Relaxed structures: Cmc21 Zn2PN3(100) on Pca21 HfO2(210)

2 cells of Zn2PN3(100) on 1 of HfO2(210), with [001] along [001]; the film is strained by +4.0% and +2.4% in the plane and −1.9% along its normal. The learned potential PET-MAD placed the film on the substrate, for up to three pairs of terminations. DFT then relaxed up to 6 Å on each side of the interface, with the rest of the substrate held and the rest of the film rigid, and the same atoms of each slab alone.

The interface (32 Hf, 48 N, 64 O, 16 P and 32 Zn atoms), relaxed in r2SCAN+rVV10:
192
Lattice="5.0371 0 0 0 11.3077 0 0 0 50.4" pbc="T T F"
O 1.145 0.818 7.227
O 0.89 6.325 7.228
Hf 0.137 10.591 7.898
O 1.354 8.991 8.011
Hf 2.059 5.002 8.054
O 0.923 3.382 8.195
O 3.919 8.879 8.168
O 3.427 3.358 8.274
O 3.421 0.025 8.585
Hf 2.258 1.742 8.618
Hf 0.121 7.396 8.737
O 3.447 6.15 8.942
Hf 2.619 9.496 9.604
O 0.978 5.498 9.748
O 0.901 10.839 9.707
Hf 4.829 3.634 9.89
O 1.148 2.039 10.318
O 1.318 8.009 10.441
O 3.681 1.97 10.517
O 3.848 7.971 10.629
O 3.191 4.414 10.935
Hf 2.591 6.344 10.965
O 3.268 10.613 11.241
Hf 4.982 0.486 11.288
Hf 2.443 2.752 12.023
O 0.644 3.852 11.955
Hf 0.015 8.207 12.308
O 0.719 10.094 12.316
O 1.261 6.49 12.623
O 1.261 1.196 12.811
O 3.779 6.416 12.764
O 3.779 1.123 12.952
O 3.213 8.821 13.232
Hf 2.522 10.729 13.256
O 3.213 3.809 13.566
Hf 0.003 4.918 13.559
Hf 2.522 7.142 14.333
O 0.694 8.252 14.326
Hf 0.003 1.331 14.635
O 0.694 3.239 14.66
O 1.261 10.938 14.94
O 1.261 5.644 15.127
O 3.779 10.864 15.081
O 3.779 5.571 15.268
O 3.213 1.961 15.548
Hf 2.522 3.869 15.572
O 3.213 8.257 15.882
Hf 0.003 9.366 15.875
Hf 2.522 0.283 16.649
O 0.694 1.392 16.642
Hf 0.003 5.779 16.951
O 0.694 7.687 16.976
O 1.261 4.078 17.255
O 3.779 4.004 17.397
O 1.261 10.092 17.443
O 3.779 10.018 17.584
O 3.213 6.409 17.864
Hf 2.522 8.317 17.889
O 3.213 1.397 18.198
Hf 0.003 2.506 18.191
Hf 2.522 4.73 18.965
O 0.694 5.839 18.958
O 0.694 0.827 19.292
Hf 0.003 10.227 19.267
O 1.261 8.525 19.572
O 3.779 8.452 19.713
O 1.261 3.232 19.759
O 3.788 3.182 19.887
Hf 2.535 1.466 20.204
O 3.198 10.849 20.173
O 3.177 5.852 20.532
Hf 5.021 6.941 20.493
Hf 2.502 9.194 21.265
O 0.709 10.294 21.283
Hf 5.03 3.353 21.598
O 0.635 5.27 21.636
O 3.821 1.561 21.944
O 1.286 1.669 21.936
O 1.236 7.655 22.055
O 3.735 7.64 22.19
O 3.154 3.944 22.436
Hf 2.477 5.888 22.526
Hf 0.072 0.125 22.901
O 3.362 10.167 22.859
Hf 2.562 2.285 23.586
O 0.685 3.48 23.665
Hf 4.959 7.83 23.8
O 3.838 5.966 24.036
O 0.878 9.668 23.953
O 3.81 0.785 24.337
O 1.206 6.296 24.437
O 1.334 0.783 24.487
Hf 2.65 10.43 24.766
O 3.258 3.394 25.145
Hf 4.842 4.595 25.094
O 3.526 8.586 25.086
Zn 2.083 6.871 26.069
Zn 1.16 0.933 26.627
Zn 3.707 2.27 26.722
N 0.644 2.864 26.732
N 3.677 5.982 26.718
N 1.028 8.391 26.683
N 3.137 0.303 26.764
Zn 4.174 7.981 26.884
N 0.433 10.706 28.016
P 1.174 3.51 28.146
P 1.295 9.153 28.06
P 3.723 10.889 28.108
N 2.905 3.73 28.156
P 3.78 5.23 28.156
N 3.021 9.357 28.164
N 0.406 4.965 28.304
N 3.349 0.437 29.432
N 0.816 2.568 29.429
N 3.297 6.124 29.422
N 0.818 8.346 29.395
Zn 1.32 0.642 29.591
Zn 3.828 2.407 29.613
Zn 1.298 6.345 29.555
Zn 3.854 8.058 29.638
Zn 1.304 3.496 31.157
Zn 3.821 5.252 31.17
Zn 1.313 9.147 31.169
Zn 3.837 10.898 31.181
N 3.33 3.276 31.336
N 0.807 5.477 31.327
N 3.332 8.929 31.338
N 0.817 11.112 31.334
P 1.219 0.638 32.668
N 2.945 0.904 32.666
N 0.428 2.177 32.669
P 3.737 2.443 32.667
P 1.219 6.292 32.668
N 2.945 6.558 32.666
N 0.428 7.831 32.669
P 3.737 8.097 32.667
N 3.333 3.28 33.995
N 0.819 5.454 33.996
N 3.333 8.934 33.995
N 0.819 11.108 33.996
Zn 1.309 3.481 34.161
Zn 3.832 5.252 34.161
Zn 1.309 9.135 34.161
Zn 3.832 10.906 34.161
Zn 1.311 0.658 35.739
Zn 3.83 2.423 35.739
Zn 1.311 6.312 35.739
Zn 3.83 8.076 35.739
N 3.336 0.453 35.905
N 0.815 2.628 35.907
N 3.336 6.106 35.905
N 0.815 8.282 35.907
P 1.219 3.465 37.234
N 2.945 3.731 37.232
N 0.428 5.004 37.235
P 3.737 5.27 37.233
P 1.219 9.119 37.234
N 2.945 9.384 37.232
N 0.428 10.658 37.235
P 3.737 10.924 37.233
N 3.333 0.453 38.56
N 0.819 2.627 38.562
N 3.333 6.107 38.56
N 0.819 8.281 38.562
Zn 1.311 0.665 38.74
Zn 3.833 2.414 38.739
Zn 1.311 6.319 38.74
Zn 3.833 8.068 38.739
Zn 1.319 3.507 40.271
Zn 3.836 5.228 40.271
Zn 1.319 9.161 40.271
Zn 3.836 10.882 40.271
N 3.338 3.246 40.477
N 0.816 5.487 40.478
N 3.338 8.9 40.477
N 0.816 11.141 40.478
P 1.2 0.636 41.859
N 2.943 0.897 41.856
N 0.424 2.184 41.855
P 3.718 2.445 41.859
P 1.2 6.29 41.859
N 2.943 6.551 41.856
N 0.424 7.838 41.855
P 3.718 8.098 41.859
Zn 1.387 3.607 43.044
Zn 3.908 5.126 43.043
Zn 1.387 9.261 43.044
Zn 3.908 10.78 43.043
N 3.29 3.284 43.164
N 0.772 5.449 43.163
N 3.29 8.938 43.164
N 0.772 11.103 43.163

The strained slab of Cmc21 Zn2PN3(100) alone (48 N, 16 P and 32 Zn atoms), relaxed in r2SCAN+rVV10:
96
Lattice="5.0371 0 0 0 11.3077 0 0 0 30.24" pbc="T T F"
N 3.28 0.442 6.909
N 0.761 2.6 6.91
N 3.28 6.096 6.908
N 0.761 8.254 6.909
Zn 1.37 0.751 7.018
Zn 3.888 2.292 7.019
Zn 1.37 6.404 7.018
Zn 3.888 7.946 7.018
P 1.186 3.447 8.208
N 2.925 3.708 8.214
N 0.406 4.989 8.215
P 3.704 5.249 8.207
P 1.186 9.101 8.207
N 2.925 9.362 8.215
N 0.406 10.642 8.215
P 3.704 10.903 8.207
N 3.326 0.394 9.596
N 0.807 2.648 9.596
N 3.326 6.048 9.596
N 0.808 8.302 9.596
Zn 1.312 0.668 9.791
Zn 3.83 2.374 9.79
Zn 1.312 6.322 9.791
Zn 3.831 8.028 9.79
Zn 1.309 3.484 11.332
Zn 3.827 5.213 11.332
Zn 1.309 9.138 11.332
Zn 3.827 10.867 11.332
N 3.327 3.248 11.503
N 0.807 5.449 11.504
N 3.327 8.902 11.502
N 0.807 11.102 11.504
P 1.217 0.619 12.839
N 2.944 0.885 12.837
N 0.426 2.158 12.84
P 3.736 2.424 12.838
P 1.217 6.273 12.839
N 2.944 6.538 12.837
N 0.426 7.812 12.84
P 3.736 8.078 12.838
N 3.332 3.261 14.165
N 0.817 5.435 14.166
N 3.332 8.915 14.165
N 0.817 11.089 14.166
Zn 1.308 3.462 14.332
Zn 3.831 5.233 14.332
Zn 1.308 9.116 14.332
Zn 3.831 10.887 14.332
Zn 1.31 0.639 15.909
Zn 3.828 2.404 15.909
Zn 1.31 6.293 15.909
Zn 3.828 8.057 15.909
N 3.335 0.434 16.076
N 0.814 2.609 16.077
N 3.335 6.088 16.076
N 0.814 8.263 16.077
P 1.217 3.446 17.404
N 2.944 3.712 17.403
N 0.426 4.985 17.406
P 3.736 5.251 17.404
P 1.217 9.1 17.404
N 2.944 9.365 17.403
N 0.426 10.639 17.406
P 3.736 10.905 17.404
N 3.332 0.434 18.731
N 0.817 2.608 18.732
N 3.332 6.088 18.731
N 0.817 8.262 18.732
Zn 1.309 0.646 18.91
Zn 3.831 2.395 18.91
Zn 1.309 6.3 18.91
Zn 3.831 8.049 18.91
Zn 1.318 3.488 20.442
Zn 3.835 5.209 20.441
Zn 1.318 9.142 20.442
Zn 3.835 10.863 20.441
N 3.336 3.227 20.647
N 0.815 5.468 20.648
N 3.336 8.881 20.647
N 0.815 11.122 20.648
P 1.198 0.617 22.03
N 2.942 0.878 22.026
N 0.423 2.165 22.025
P 3.716 2.426 22.03
P 1.198 6.271 22.03
N 2.942 6.532 22.026
N 0.423 7.818 22.025
P 3.716 8.079 22.03
Zn 1.385 3.588 23.215
Zn 3.906 5.107 23.214
Zn 1.385 9.242 23.215
Zn 3.906 10.761 23.214
N 3.288 3.265 23.335
N 0.77 5.43 23.334
N 3.288 8.919 23.335
N 0.77 11.084 23.334
